Relaxed structures from a DFT study of a vacancy of Si in free-standing monolayer WSi2N4

They can include metastable forms and reference structures, such as a clean host or a free molecule. Learned potentials proposed many of the starting structures, and made any amorphous part.

A slab (N144Si71W36, charge -2, net moment 2 μB), relaxed in HSE06:
251
Lattice="17.3367 0 0 -8.6683 15.014 0 0 0 23" pbc="T T F"
N 1.448 0.831 7.916
N 4.333 0.832 7.924
N 7.222 0.832 7.915
N 10.114 0.832 7.915
N 13.004 0.832 7.924
N 15.889 0.831 7.916
N 0 3.339 7.917
N 2.886 3.333 7.928
N 5.776 3.335 7.916
N 8.668 3.335 7.909
N 11.561 3.335 7.916
N 14.451 3.333 7.928
N -1.444 5.836 7.926
N 1.444 5.836 7.926
N 4.332 5.837 7.918
N 7.223 5.839 7.908
N 10.114 5.839 7.908
N 13.005 5.837 7.918
N -2.889 8.339 7.919
N 0 8.338 7.921
N 2.889 8.339 7.919
N 5.779 8.342 7.913
N 8.668 8.343 7.91
N 11.558 8.342 7.913
N -4.335 10.844 7.92
N -1.445 10.842 7.92
N 1.445 10.842 7.92
N 4.335 10.844 7.92
N 7.225 10.847 7.921
N 10.112 10.847 7.921
N -5.78 13.347 7.928
N -2.891 13.345 7.921
N 0 13.344 7.918
N 2.891 13.345 7.921
N 5.78 13.347 7.928
N 8.668 13.35 7.931
Si 0 1.666 8.418
Si 2.887 1.664 8.44
Si 5.777 1.666 8.428
Si 8.668 1.666 8.42
Si 11.56 1.666 8.428
Si 14.45 1.664 8.44
Si -1.442 4.166 8.441
Si 1.442 4.166 8.441
Si 4.33 4.167 8.43
Si 7.222 4.17 8.417
Si 10.114 4.17 8.417
Si 13.006 4.167 8.43
Si -2.888 6.67 8.429
Si 0 6.669 8.434
Si 2.888 6.67 8.429
Si 5.778 6.672 8.419
Si 8.668 6.674 8.415
Si 11.559 6.672 8.419
Si -4.334 9.175 8.424
Si -1.445 9.173 8.428
Si 1.445 9.173 8.428
Si 4.334 9.175 8.424
Si 7.224 9.178 8.422
Si 10.113 9.178 8.422
Si -5.78 11.68 8.433
Si -2.89 11.678 8.429
Si 0 11.676 8.428
Si 2.89 11.678 8.429
Si 5.78 11.68 8.433
Si 8.668 11.683 8.437
Si -7.224 14.183 8.446
Si -4.336 14.18 8.437
Si -1.446 14.179 8.427
Si 1.446 14.179 8.427
Si 4.336 14.18 8.437
Si 7.224 14.183 8.446
N 0 1.665 10.133
N 8.668 1.666 10.145
N 7.223 4.172 10.143
N 10.114 4.172 10.143
N 5.778 6.673 10.146
N 8.668 6.675 10.142
N 11.559 6.673 10.146
N 7.224 9.178 10.147
N 10.113 9.178 10.147
N 2.89 1.661 10.166
N 5.779 1.665 10.153
N 11.558 1.665 10.153
N 14.446 1.661 10.166
N -1.441 4.17 10.168
N 1.441 4.17 10.168
N 4.328 4.168 10.156
N 13.008 4.168 10.156
N -2.887 6.67 10.156
N 0 6.672 10.16
N 2.887 6.67 10.156
N -4.332 9.175 10.15
N -1.444 9.174 10.155
N 1.444 9.174 10.155
N 4.332 9.175 10.15
N -5.778 11.68 10.159
N -2.888 11.676 10.155
N 0 11.676 10.154
N 2.888 11.676 10.155
N 5.778 11.68 10.159
N 8.668 11.686 10.162
N -7.219 14.182 10.171
N -4.333 14.178 10.162
N -1.444 14.177 10.153
N 1.444 14.177 10.153
N 4.333 14.178 10.162
N 7.219 14.182 10.171
W 0 0.015 11.422
W 5.78 -0.001 11.4
W 8.668 -0.001 11.394
W 11.556 -0.001 11.4
W -1.433 2.487 11.414
W 1.433 2.487 11.414
W 4.333 2.497 11.402
W 7.225 2.504 11.386
W 10.112 2.504 11.386
W 13.003 2.497 11.402
W -2.886 5.002 11.404
W 0 5.004 11.411
W 2.886 5.002 11.404
W 5.778 5.004 11.389
W 8.668 5.007 11.384
W 11.559 5.004 11.389
W -4.335 7.506 11.392
W -1.445 7.506 11.401
W 1.445 7.506 11.401
W 4.335 7.506 11.392
W 7.224 7.508 11.387
W 10.113 7.508 11.387
W -5.779 10.009 11.393
W -2.889 10.008 11.397
W 0 10.008 11.399
W 2.889 10.008 11.397
W 5.779 10.009 11.393
W 8.668 10.014 11.394
W -7.22 12.518 11.41
W -4.333 12.511 11.403
W -1.444 12.51 11.399
W 1.444 12.51 11.399
W 4.333 12.511 11.403
W 7.22 12.518 11.41
W -5.777 15.012 11.417
W 5.777 15.012 11.417
N 0 1.669 12.546
N 5.792 1.673 12.63
N 8.668 1.673 12.628
N 11.544 1.673 12.63
N 4.34 4.172 12.634
N 7.227 4.174 12.626
N 10.11 4.174 12.626
N 12.996 4.172 12.634
N -2.895 6.676 12.637
N 0 6.676 12.644
N 2.895 6.676 12.637
N 5.782 6.673 12.629
N 8.668 6.674 12.627
N 11.555 6.673 12.629
N -4.336 9.172 12.634
N -1.445 9.175 12.641
N 1.445 9.175 12.641
N 4.336 9.172 12.634
N 7.224 9.172 12.631
N 10.112 9.172 12.631
N -5.775 11.666 12.636
N -2.887 11.674 12.641
N 0 11.676 12.641
N 2.887 11.674 12.641
N 5.775 11.666 12.636
N 8.668 11.676 12.64
N -4.326 14.177 12.647
N -1.441 14.179 12.639
N 1.441 14.179 12.639
N 4.327 14.177 12.647
N 2.898 1.667 12.651
N 14.438 1.667 12.651
N -1.436 4.167 12.653
N 1.436 4.167 12.653
N -7.217 14.18 12.657
N 7.217 14.18 12.658
Si 2.841 1.623 14.438
Si 14.496 1.623 14.438
Si 5.785 1.666 14.367
Si 8.668 1.668 14.361
Si 11.551 1.666 14.367
Si -1.457 4.15 14.399
Si 1.457 4.15 14.399
Si 4.332 4.159 14.372
Si 7.224 4.172 14.359
Si 10.112 4.172 14.359
Si 13.005 4.159 14.372
Si -2.895 6.672 14.373
Si 0 6.657 14.381
Si 2.895 6.672 14.373
Si 5.781 6.673 14.363
Si 8.668 6.677 14.359
Si 11.556 6.673 14.363
Si -4.336 9.176 14.367
Si -1.445 9.172 14.375
Si 1.445 9.172 14.375
Si 4.336 9.176 14.367
Si 7.226 9.184 14.365
Si 10.11 9.184 14.365
Si -5.781 11.684 14.376
Si -2.894 11.681 14.377
Si 0 11.677 14.375
Si 2.894 11.681 14.377
Si 5.781 11.684 14.376
Si 8.668 11.713 14.381
Si -4.355 14.191 14.397
Si -1.449 14.18 14.375
Si 1.449 14.18 14.375
Si 4.355 14.191 14.397
Si -7.229 14.267 14.449
Si 7.229 14.267 14.449
N 4.386 0.841 14.867
N 7.237 0.836 14.863
N 10.1 0.836 14.863
N 12.951 0.841 14.867
N 2.911 3.341 14.871
N 5.793 3.342 14.86
N 8.668 3.34 14.857
N 11.544 3.341 14.86
N 14.425 3.341 14.871
N 4.344 5.84 14.863
N 7.228 5.841 14.859
N 10.109 5.841 14.859
N 12.992 5.84 14.863
N -1.462 5.854 14.87
N 1.462 5.854 14.87
N -2.894 8.343 14.869
N 0 8.339 14.872
N 2.894 8.343 14.869
N 5.783 8.34 14.862
N 8.668 8.34 14.861
N 11.554 8.34 14.862
N -4.331 10.833 14.868
N -1.444 10.841 14.872
N 1.444 10.841 14.872
N 4.331 10.833 14.868
N 7.226 10.839 14.864
N 10.11 10.839 14.864
N -5.765 13.312 14.871
N -2.885 13.343 14.872
N 0 13.344 14.871
N 2.885 13.343 14.872
N 5.765 13.312 14.871
N 8.668 13.347 14.877
N 1.595 0.769 15.032
N 15.742 0.769 15.032
N 0 3.577 15.092

A slab (N144Si71W36, charge -2), relaxed in HSE06:
251
Lattice="17.3367 0 0 -8.6683 15.014 0 0 0 23" pbc="T T F"
N 1.448 0.831 7.921
N 4.332 0.833 7.929
N 7.222 0.833 7.919
N 10.114 0.833 7.92
N 13.004 0.833 7.929
N 15.888 0.831 7.921
N 0 3.339 7.921
N 2.886 3.334 7.932
N 5.776 3.335 7.921
N 8.668 3.336 7.913
N 11.561 3.335 7.921
N 14.45 3.334 7.932
N -1.444 5.836 7.93
N 1.444 5.836 7.93
N 4.332 5.837 7.922
N 7.223 5.839 7.912
N 10.114 5.839 7.912
N 13.004 5.837 7.922
N -2.889 8.339 7.923
N 0 8.339 7.926
N 2.889 8.339 7.923
N 5.779 8.342 7.917
N 8.668 8.344 7.914
N 11.558 8.342 7.917
N -4.336 10.845 7.924
N -1.445 10.842 7.924
N 1.445 10.842 7.924
N 4.335 10.845 7.925
N 7.225 10.848 7.926
N 10.112 10.848 7.926
N -5.781 13.348 7.933
N -2.891 13.346 7.926
N 0 13.345 7.923
N 2.891 13.346 7.926
N 5.781 13.348 7.934
N 8.668 13.35 7.938
Si 0 1.666 8.422
Si 2.887 1.665 8.445
Si 5.777 1.666 8.432
Si 8.668 1.667 8.424
Si 11.56 1.666 8.432
Si 14.45 1.665 8.445
Si -1.442 4.167 8.444
Si 1.442 4.167 8.444
Si 4.33 4.168 8.434
Si 7.222 4.17 8.421
Si 10.114 4.17 8.421
Si 13.006 4.168 8.434
Si -2.888 6.671 8.433
Si 0 6.67 8.438
Si 2.888 6.671 8.433
Si 5.778 6.673 8.423
Si 8.668 6.674 8.419
Si 11.559 6.673 8.424
Si -4.334 9.176 8.429
Si -1.445 9.174 8.432
Si 1.445 9.174 8.432
Si 4.334 9.176 8.429
Si 7.224 9.179 8.426
Si 10.113 9.179 8.426
Si -5.78 11.681 8.438
Si -2.891 11.678 8.434
Si 0 11.677 8.432
Si 2.891 11.678 8.434
Si 5.78 11.681 8.438
Si 8.668 11.684 8.442
Si -4.336 14.18 8.442
Si -1.446 14.179 8.432
Si 1.446 14.179 8.432
Si 4.336 14.18 8.442
Si -7.224 14.183 8.452
Si 7.224 14.183 8.452
N 0 1.665 10.137
N 8.668 1.666 10.149
N 7.223 4.172 10.147
N 10.114 4.172 10.147
N 5.778 6.673 10.149
N 8.668 6.675 10.146
N 11.559 6.673 10.149
N 2.891 1.661 10.17
N 5.779 1.665 10.157
N 11.558 1.665 10.157
N 14.446 1.661 10.17
N -1.442 4.172 10.171
N 1.441 4.172 10.171
N 4.328 4.169 10.16
N 13.008 4.169 10.16
N -2.887 6.671 10.16
N 0 6.673 10.165
N 2.887 6.671 10.16
N -4.333 9.175 10.154
N -1.444 9.174 10.159
N 1.444 9.174 10.159
N 4.332 9.175 10.154
N 7.224 9.178 10.152
N 10.112 9.178 10.152
N -5.778 11.68 10.164
N -2.888 11.677 10.16
N 0 11.676 10.159
N 2.888 11.677 10.16
N 5.778 11.68 10.164
N 8.668 11.687 10.167
N -7.22 14.184 10.178
N -4.333 14.178 10.167
N -1.444 14.177 10.158
N 1.444 14.177 10.158
N 4.333 14.178 10.167
N 7.22 14.184 10.178
W 0 0.018 11.431
W 2.892 -0.001 11.422
W 5.78 -0.001 11.405
W 8.668 -0.001 11.398
W 11.556 -0.001 11.405
W 14.444 -0.001 11.423
W -1.433 2.489 11.417
W 1.433 2.489 11.417
W 4.333 2.496 11.406
W 7.225 2.504 11.39
W 10.111 2.504 11.39
W 13.003 2.496 11.407
W -2.887 5.003 11.408
W 0 5.004 11.414
W 2.886 5.003 11.408
W 5.777 5.004 11.393
W 8.668 5.007 11.388
W 11.559 5.004 11.393
W -4.335 7.507 11.396
W -1.445 7.507 11.405
W 1.445 7.507 11.405
W 4.335 7.507 11.396
W 7.224 7.508 11.391
W 10.113 7.508 11.391
W -5.779 10.009 11.397
W -2.889 10.009 11.401
W 0 10.009 11.403
W 2.889 10.009 11.401
W 5.779 10.009 11.397
W 8.668 10.015 11.399
W -7.22 12.519 11.415
W -4.333 12.511 11.408
W -1.444 12.511 11.403
W 1.444 12.511 11.403
W 4.333 12.511 11.408
W 7.22 12.519 11.416
N 0 1.676 12.55
N 5.793 1.673 12.634
N 8.668 1.673 12.632
N 11.544 1.673 12.634
N 4.34 4.172 12.638
N 7.227 4.174 12.63
N 10.11 4.174 12.63
N 12.996 4.172 12.638
N -2.895 6.677 12.641
N 0 6.676 12.647
N 2.895 6.677 12.641
N 5.782 6.673 12.633
N 8.668 6.674 12.631
N 11.554 6.673 12.633
N -4.336 9.172 12.638
N -1.445 9.175 12.644
N 1.445 9.175 12.644
N 4.336 9.172 12.638
N 7.224 9.172 12.635
N 10.112 9.172 12.635
N -5.775 11.666 12.641
N -2.887 11.674 12.645
N 0 11.676 12.645
N 2.886 11.674 12.645
N 5.775 11.666 12.641
N 8.668 11.676 12.645
N -1.441 14.179 12.643
N 1.441 14.179 12.643
N 2.899 1.667 12.656
N 14.438 1.667 12.656
N -1.437 4.166 12.655
N 1.437 4.166 12.655
N -7.216 14.181 12.663
N -4.326 14.177 12.652
N 4.326 14.177 12.652
N 7.216 14.181 12.663
Si 2.84 1.623 14.443
Si 14.497 1.622 14.444
Si 5.785 1.666 14.372
Si 8.668 1.668 14.366
Si 11.551 1.666 14.372
Si -1.456 4.149 14.404
Si 1.455 4.149 14.404
Si 4.331 4.158 14.376
Si 7.224 4.172 14.363
Si 10.112 4.172 14.363
Si 13.005 4.159 14.376
Si -2.895 6.672 14.376
Si 0 6.656 14.386
Si 2.895 6.672 14.376
Si 5.78 6.673 14.366
Si 8.668 6.676 14.363
Si 11.556 6.673 14.366
Si -4.336 9.175 14.371
Si -1.445 9.172 14.379
Si 1.445 9.172 14.379
Si 4.335 9.175 14.371
Si 7.226 9.183 14.369
Si 10.11 9.183 14.369
Si -5.78 11.683 14.381
Si -2.894 11.681 14.381
Si 0 11.677 14.379
Si 2.893 11.681 14.381
Si 5.78 11.683 14.381
Si 8.668 11.712 14.387
Si -4.355 14.191 14.402
Si -1.449 14.18 14.379
Si 1.449 14.18 14.379
Si 4.355 14.191 14.403
Si -7.229 14.266 14.457
Si 7.228 14.267 14.457
N 4.386 0.841 14.871
N 7.237 0.836 14.868
N 10.099 0.836 14.868
N 12.95 0.841 14.872
N 2.911 3.34 14.875
N 5.792 3.342 14.863
N 8.668 3.34 14.861
N 11.544 3.342 14.863
N 14.425 3.34 14.875
N 4.344 5.84 14.866
N 7.228 5.841 14.863
N 10.109 5.841 14.863
N 12.992 5.84 14.866
N -1.463 5.854 14.873
N 1.463 5.854 14.873
N -2.894 8.343 14.872
N 0 8.338 14.875
N 2.894 8.342 14.872
N 5.782 8.34 14.866
N 8.668 8.339 14.865
N 11.554 8.34 14.866
N -4.331 10.832 14.872
N -1.444 10.84 14.876
N 1.444 10.84 14.877
N 4.33 10.832 14.872
N 7.226 10.838 14.868
N 10.111 10.838 14.868
N -5.764 13.311 14.876
N -2.885 13.343 14.877
N 0 13.344 14.875
N 2.885 13.343 14.877
N 5.764 13.311 14.877
N 8.668 13.346 14.882
N 1.597 0.767 15.038
N 15.739 0.767 15.039
N 0 3.574 15.088

A slab (N144Si71W36, net moment 2 μB), relaxed in rev-vdW-DF2:
251
Lattice="17.4433 0 0 -8.7216 15.1063 0 0 0 23" pbc="T T F"
N 1.457 0.838 7.941
N 4.359 0.839 7.95
N 7.267 0.839 7.942
N 10.177 0.839 7.942
N 15.987 0.838 7.941
N 0 3.36 7.941
N 5.811 3.356 7.942
N 8.722 3.356 7.936
N 11.632 3.356 7.943
N 4.358 5.873 7.943
N 7.267 5.874 7.933
N 10.176 5.874 7.933
N 13.085 5.872 7.943
N -2.906 8.391 7.943
N 0 8.391 7.946
N 2.906 8.391 7.943
N 5.814 8.393 7.936
N 8.722 8.394 7.933
N 11.63 8.393 7.936
N -4.361 10.912 7.942
N -1.454 10.91 7.944
N 1.454 10.91 7.944
N 4.361 10.912 7.942
N 7.269 10.914 7.942
N 10.175 10.913 7.942
N -5.815 13.43 7.95
N -2.908 13.428 7.945
N 0 13.428 7.944
N 2.909 13.429 7.946
N 5.815 13.43 7.95
N 13.085 0.839 7.951
N 2.903 3.355 7.953
N 14.54 3.355 7.953
N -1.452 5.873 7.951
N 1.452 5.873 7.95
N 8.722 13.433 7.952
Si 0 1.678 8.431
Si 5.812 1.678 8.442
Si 8.722 1.678 8.435
Si 11.631 1.678 8.442
Si 4.357 4.194 8.443
Si 7.267 4.196 8.432
Si 10.177 4.196 8.432
Si 13.087 4.194 8.444
Si -2.905 6.712 8.443
Si 0 6.713 8.448
Si 2.905 6.712 8.442
Si 5.813 6.713 8.432
Si 8.722 6.714 8.428
Si 11.63 6.713 8.432
Si -4.36 9.232 8.435
Si -1.453 9.231 8.441
Si 1.453 9.231 8.441
Si 4.36 9.232 8.435
Si 7.268 9.233 8.432
Si 10.175 9.233 8.432
Si 0 11.749 8.44
Si -5.815 11.752 8.442
Si -2.907 11.75 8.441
Si 2.908 11.75 8.441
Si 5.815 11.752 8.442
Si 8.722 11.754 8.443
Si -4.362 14.268 8.447
Si -1.454 14.267 8.441
Si 1.455 14.267 8.441
Si 4.362 14.268 8.448
Si 2.904 1.677 8.453
Si 14.539 1.677 8.453
Si -1.45 4.194 8.454
Si 1.45 4.195 8.453
Si -7.268 14.271 8.452
Si 7.268 14.271 8.453
N 0 1.678 10.164
N 2.908 1.673 10.198
N 5.813 1.677 10.185
N 8.722 1.677 10.178
N 11.631 1.677 10.186
N 14.536 1.673 10.199
N -1.449 4.199 10.199
N 1.449 4.2 10.199
N 4.354 4.192 10.187
N 7.267 4.196 10.175
N 10.177 4.196 10.175
N 13.09 4.192 10.187
N -2.905 6.714 10.186
N 0 6.717 10.192
N 2.905 6.714 10.186
N 5.814 6.713 10.175
N 8.722 6.714 10.172
N 11.63 6.713 10.175
N -4.359 9.233 10.179
N -1.452 9.233 10.185
N 1.452 9.233 10.185
N 4.36 9.233 10.178
N 7.269 9.233 10.175
N 10.175 9.233 10.175
N -2.906 11.75 10.185
N 0 11.75 10.185
N 2.906 11.75 10.185
N -5.813 11.751 10.185
N 5.813 11.752 10.185
N 8.722 11.757 10.187
N -7.263 14.269 10.197
N -4.358 14.265 10.191
N -1.453 14.266 10.185
N 1.453 14.266 10.185
N 4.358 14.265 10.191
N 7.263 14.269 10.198
W 5.815 -0.001 11.437
W 8.721 0 11.432
W 11.628 -0.001 11.437
W 4.36 2.513 11.44
W 7.269 2.518 11.426
W 10.175 2.519 11.426
W 13.084 2.513 11.441
W -2.902 5.037 11.441
W 2.903 5.037 11.441
W 5.812 5.035 11.426
W 8.721 5.036 11.422
W 11.631 5.034 11.426
W -4.362 7.553 11.426
W -1.452 7.555 11.438
W 1.453 7.555 11.437
W 4.361 7.553 11.426
W 7.269 7.553 11.422
W 10.175 7.553 11.422
W -5.814 10.07 11.426
W -2.908 10.071 11.432
W 0 10.071 11.435
W 2.908 10.07 11.432
W 5.815 10.071 11.426
W 8.721 10.073 11.426
W -7.264 12.592 11.44
W -4.36 12.588 11.437
W -1.453 12.588 11.435
W 1.453 12.589 11.435
W 4.359 12.588 11.437
W 7.265 12.592 11.44
W -5.811 15.104 11.449
W 0 0.012 11.456
W 14.533 -0.001 11.45
W -1.443 2.511 11.458
W 1.444 2.511 11.456
W 0 5.039 11.451
N 0.002 1.677 12.579
N 2.913 1.672 12.691
N 5.824 1.682 12.676
N 8.721 1.682 12.674
N 11.619 1.682 12.676
N 14.531 1.671 12.692
N -1.449 4.205 12.693
N 1.45 4.205 12.692
N 4.363 4.197 12.678
N 7.27 4.199 12.67
N 10.173 4.199 12.67
N 13.08 4.198 12.678
N -2.915 6.721 12.676
N 0 6.721 12.689
N 2.915 6.721 12.676
N 5.818 6.715 12.67
N 8.722 6.714 12.668
N 11.626 6.715 12.67
N -4.364 9.23 12.674
N -1.455 9.234 12.683
N 1.455 9.234 12.682
N 4.364 9.23 12.674
N 7.269 9.229 12.67
N 10.174 9.229 12.67
N -5.812 11.74 12.676
N -2.906 11.747 12.682
N 0 11.75 12.683
N 2.906 11.747 12.682
N 5.813 11.739 12.676
N 8.722 11.747 12.678
N -7.26 14.266 12.691
N -4.355 14.264 12.688
N -1.451 14.267 12.682
N 1.451 14.267 12.682
N 4.355 14.264 12.689
N 7.259 14.266 12.691
Si 5.814 1.68 14.433
Si 8.721 1.68 14.425
Si 11.629 1.68 14.433
Si 4.344 4.187 14.436
Si 7.265 4.197 14.421
Si 10.178 4.197 14.422
Si 13.1 4.186 14.436
Si -2.908 6.714 14.433
Si 2.908 6.714 14.433
Si 5.814 6.712 14.422
Si 8.722 6.714 14.418
Si 11.63 6.712 14.422
Si -4.362 9.232 14.425
Si -1.453 9.227 14.436
Si 1.453 9.227 14.436
Si 4.362 9.231 14.425
Si 7.27 9.234 14.421
Si 10.173 9.234 14.422
Si -5.816 11.749 14.433
Si 0 11.75 14.435
Si 5.815 11.749 14.433
Si -2.911 11.753 14.436
Si 2.911 11.753 14.436
Si 8.721 11.769 14.436
Si -1.459 14.269 14.436
Si 1.458 14.269 14.436
Si 2.851 1.655 14.494
Si 14.593 1.653 14.498
Si -1.402 4.161 14.498
Si 1.403 4.161 14.497
Si 0 6.689 14.455
Si -7.275 14.328 14.494
Si -4.384 14.281 14.454
Si 4.383 14.28 14.455
Si 7.273 14.329 14.497
N 4.395 0.849 14.917
N 7.276 0.843 14.914
N 10.166 0.842 14.914
N 13.047 0.849 14.917
N 2.917 3.363 14.917
N 5.821 3.364 14.909
N 8.721 3.361 14.908
N 11.622 3.364 14.909
N 14.527 3.363 14.918
N -1.479 5.901 14.917
N 1.48 5.902 14.917
N 4.37 5.878 14.909
N 7.271 5.877 14.907
N 10.172 5.877 14.907
N 13.073 5.878 14.909
N -2.915 8.399 14.914
N 0 8.393 14.92
N 2.914 8.399 14.914
N 5.818 8.391 14.908
N 8.722 8.389 14.907
N 11.625 8.391 14.908
N -4.359 10.902 14.914
N -1.454 10.91 14.92
N 1.454 10.91 14.92
N 4.359 10.901 14.914
N 7.27 10.901 14.909
N 10.173 10.902 14.909
N -5.806 13.394 14.916
N -2.908 13.428 14.919
N 0 13.428 14.92
N 2.907 13.428 14.919
N 5.804 13.392 14.917
N 8.721 13.417 14.917
N 1.585 0.764 15.061
N 15.855 0.762 15.065
N 0.001 3.513 15.067

A slab (N144Si71W36, charge -1, net moment 1 μB), relaxed in rev-vdW-DF2:
251
Lattice="17.4433 0 0 -8.7216 15.1063 0 0 0 23" pbc="T T F"
N 1.457 0.837 7.932
N 4.358 0.839 7.943
N 7.266 0.839 7.932
N 10.177 0.839 7.932
N 13.085 0.839 7.942
N 15.986 0.837 7.932
N 0 3.361 7.932
N 2.903 3.354 7.945
N 5.811 3.356 7.933
N 8.722 3.356 7.925
N 11.633 3.356 7.933
N 14.54 3.354 7.945
N -1.452 5.872 7.942
N 1.452 5.872 7.943
N 4.358 5.872 7.933
N 7.267 5.874 7.922
N 10.176 5.874 7.922
N 13.085 5.872 7.933
N -2.906 8.391 7.932
N 0 8.39 7.935
N 2.906 8.39 7.932
N 5.814 8.393 7.925
N 8.722 8.394 7.922
N 11.629 8.393 7.925
N -4.362 10.912 7.932
N -1.454 10.91 7.932
N 1.454 10.91 7.932
N 4.362 10.912 7.932
N 7.269 10.914 7.933
N 10.174 10.914 7.933
N -5.816 13.43 7.943
N -2.909 13.429 7.935
N 0 13.428 7.932
N 2.909 13.429 7.935
N 5.816 13.43 7.942
N 8.722 13.433 7.945
Si 0 1.678 8.428
Si 5.812 1.678 8.441
Si 8.722 1.678 8.432
Si 11.631 1.678 8.441
Si 4.357 4.194 8.443
Si 7.267 4.196 8.429
Si 10.176 4.196 8.429
Si 13.087 4.194 8.442
Si -2.906 6.712 8.441
Si 0 6.712 8.447
Si 2.906 6.712 8.441
Si 5.813 6.713 8.429
Si 8.722 6.714 8.425
Si 11.63 6.713 8.429
Si -4.36 9.232 8.432
Si -1.453 9.231 8.438
Si 1.453 9.231 8.438
Si 4.36 9.232 8.432
Si 7.268 9.233 8.429
Si 10.175 9.233 8.429
Si -2.908 11.75 8.438
Si 0 11.749 8.437
Si 2.908 11.75 8.438
Si -5.815 11.751 8.441
Si 5.815 11.751 8.441
Si 8.722 11.754 8.443
Si -4.362 14.268 8.447
Si -1.454 14.267 8.438
Si 1.454 14.267 8.438
Si 4.362 14.268 8.447
Si 2.904 1.677 8.454
Si 14.539 1.677 8.453
Si -1.45 4.194 8.453
Si 1.45 4.194 8.454
Si -7.268 14.271 8.454
Si 7.268 14.271 8.453
N 0 1.678 10.158
N 2.907 1.674 10.195
N 5.813 1.676 10.181
N 8.722 1.676 10.171
N 11.63 1.676 10.18
N 14.536 1.674 10.195
N -1.449 4.198 10.195
N 1.449 4.198 10.195
N 4.354 4.193 10.183
N 7.267 4.196 10.168
N 10.176 4.196 10.168
N 13.089 4.193 10.182
N -2.904 6.714 10.181
N 0 6.718 10.186
N 2.904 6.714 10.181
N 5.813 6.713 10.168
N 8.722 6.714 10.164
N 11.63 6.713 10.168
N -4.359 9.233 10.171
N -1.452 9.233 10.178
N 1.452 9.233 10.178
N 4.359 9.233 10.171
N 7.268 9.233 10.168
N 10.175 9.233 10.168
N -2.905 11.75 10.178
N 0 11.749 10.177
N 2.905 11.75 10.177
N -5.813 11.752 10.181
N 5.813 11.752 10.181
N 8.722 11.757 10.183
N -7.264 14.27 10.195
N -4.357 14.265 10.187
N -1.453 14.265 10.178
N 1.453 14.265 10.177
N 4.358 14.265 10.186
N 7.265 14.27 10.195
W 8.722 -0.001 11.428
W 4.36 2.512 11.438
W 7.27 2.518 11.421
W 10.173 2.518 11.421
W 13.083 2.511 11.438
W -2.901 5.037 11.438
W 0 5.04 11.448
W 2.901 5.037 11.438
W 5.811 5.033 11.422
W 8.722 5.036 11.417
W 11.632 5.034 11.422
W -4.362 7.555 11.422
W -1.453 7.556 11.434
W 1.453 7.556 11.434
W 4.362 7.555 11.422
W 7.268 7.553 11.417
W 10.175 7.553 11.417
W -5.814 10.069 11.422
W -2.906 10.071 11.428
W 0 10.072 11.431
W 2.906 10.072 11.428
W 5.814 10.069 11.422
W 8.722 10.075 11.422
W -7.263 12.593 11.438
W -4.357 12.588 11.434
W -1.453 12.588 11.431
W 1.453 12.588 11.431
W 4.358 12.588 11.434
W 7.263 12.593 11.438
W -5.81 15.104 11.448
W -2.905 15.104 11.434
W 2.905 15.104 11.433
W 5.81 15.104 11.447
W 0 0.015 11.455
W -1.441 2.51 11.454
W 1.44 2.51 11.455
N -0.001 1.679 12.578
N 2.912 1.672 12.692
N 5.826 1.682 12.673
N 8.722 1.682 12.672
N 11.618 1.682 12.673
N 14.531 1.672 12.691
N -1.45 4.203 12.691
N 1.45 4.203 12.692
N 4.364 4.198 12.676
N 7.271 4.199 12.669
N 10.173 4.199 12.669
N 13.079 4.198 12.676
N -2.916 6.722 12.674
N 0 6.723 12.687
N 2.916 6.722 12.674
N 5.818 6.715 12.669
N 8.722 6.714 12.667
N 11.626 6.715 12.669
N -4.363 9.23 12.673
N -1.454 9.235 12.682
N 1.455 9.235 12.682
N 4.364 9.23 12.672
N 7.269 9.228 12.669
N 10.174 9.228 12.669
N -5.812 11.738 12.674
N -2.905 11.747 12.682
N 0 11.749 12.683
N 2.905 11.747 12.682
N 5.812 11.738 12.673
N 8.722 11.746 12.676
N -7.26 14.267 12.692
N -4.353 14.263 12.687
N -1.45 14.266 12.682
N 1.45 14.266 12.682
N 4.354 14.263 12.687
N 7.261 14.267 12.691
Si 5.815 1.679 14.427
Si 8.722 1.679 14.419
Si 11.629 1.68 14.427
Si 4.342 4.185 14.431
Si 7.265 4.197 14.416
Si 10.178 4.197 14.416
Si 13.101 4.186 14.431
Si -2.908 6.713 14.427
Si 0 6.688 14.45
Si 2.908 6.713 14.427
Si 5.814 6.711 14.417
Si 8.722 6.714 14.413
Si 11.63 6.711 14.416
Si -4.362 9.231 14.42
Si -1.452 9.227 14.431
Si 1.453 9.227 14.431
Si 4.362 9.231 14.42
Si 7.27 9.234 14.416
Si 10.174 9.234 14.416
Si -5.815 11.749 14.427
Si 0 11.749 14.431
Si 5.816 11.749 14.427
Si -2.911 11.753 14.431
Si 2.911 11.753 14.431
Si 8.722 11.771 14.432
Si -1.458 14.269 14.431
Si 1.459 14.269 14.431
Si 4.384 14.281 14.45
Si 2.848 1.65 14.495
Si 14.596 1.652 14.494
Si -1.401 4.158 14.493
Si 1.401 4.157 14.494
Si -7.273 14.334 14.495
Si -4.383 14.28 14.45
Si 7.275 14.333 14.494
N 4.399 0.848 14.917
N 7.278 0.842 14.916
N 10.166 0.842 14.915
N 13.045 0.849 14.917
N 2.917 3.362 14.921
N 5.822 3.363 14.91
N 8.722 3.361 14.91
N 11.622 3.363 14.91
N 14.527 3.363 14.92
N -1.48 5.901 14.917
N 1.48 5.901 14.917
N 4.37 5.877 14.911
N 7.271 5.877 14.91
N 10.172 5.876 14.91
N 13.074 5.877 14.911
N -2.914 8.399 14.916
N 0 8.392 14.922
N 2.915 8.399 14.916
N 5.818 8.39 14.91
N 8.722 8.389 14.91
N 11.626 8.39 14.91
N -4.359 10.9 14.916
N -1.454 10.91 14.923
N 1.454 10.91 14.923
N 4.359 10.9 14.916
N 7.271 10.901 14.911
N 10.173 10.901 14.911
N -5.803 13.391 14.917
N -2.906 13.427 14.922
N 0 13.428 14.923
N 2.907 13.428 14.922
N 5.804 13.391 14.917
N 8.722 13.417 14.92
N 1.597 0.758 15.078
N 15.849 0.759 15.074
N 0 3.521 15.078
